Relaxed crystal structures

Sn2O3 (Pca21), relaxed in r2SCAN+rVV10:
{"group": "Pca2_1", "cell": {"a": 5.73, "b": 9.742, "c": 5.29}, "sites": [["Sn", "4a", 0.9165, 0.879, 0.25], ["Sn", "4a", 0.4342, 0.6344, 0.2677], ["O", "4a", 0.1395, 0.011, 0.4198], ["O", "4a", 0.1477, 0.7425, 0.0997], ["O", "4a", 0.8447, 0.7645, 0.5693]]}

Sn2O3 (Iba2), relaxed in r2SCAN+rVV10:
{"group": "Iba2", "cell": {"a": 5.708, "b": 20.052, "c": 5.285}, "sites": [["Sn", "8c", 0.1689, 0.1909, 0.25], ["Sn", "8c", 0.6915, 0.0717, 0.2725], ["O", "8c", 0.3901, 0.2554, 0.4202], ["O", "8c", 0.3999, 0.1233, 0.1046], ["O", "8c", 0.0918, 0.1354, 0.5679]]}

Sn3O4 (Pca21), relaxed in r2SCAN+rVV10:
{"group": "Pca2_1", "cell": {"a": 5.7, "b": 14.988, "c": 5.303}, "sites": [["Sn", "4a", 0.9175, 0.9211, 0.25], ["Sn", "4a", 0.4376, 0.762, 0.2703], ["Sn", "4a", 0.9493, 0.5822, 0.2781], ["O", "4a", 0.1394, 0.0074, 0.42], ["O", "4a", 0.1494, 0.8316, 0.1022], ["O", "4a", 0.8431, 0.8466, 0.568], ["O", "4a", 0.1514, 0.481, 0.4409]]}

Sn3O4 (Pbcn), relaxed in r2SCAN+rVV10:
{"group": "Pbcn", "cell": {"a": 4.857, "b": 5.746, "c": 16.055}, "sites": [["Sn", "4c", 0, 0.077, 0.25], ["Sn", "8d", 0.0049, 0.732, 0.4126], ["O", "8d", 0.2671, 0.3069, 0.303], ["O", "8d", 0.8025, 0.0258, 0.3623]]}
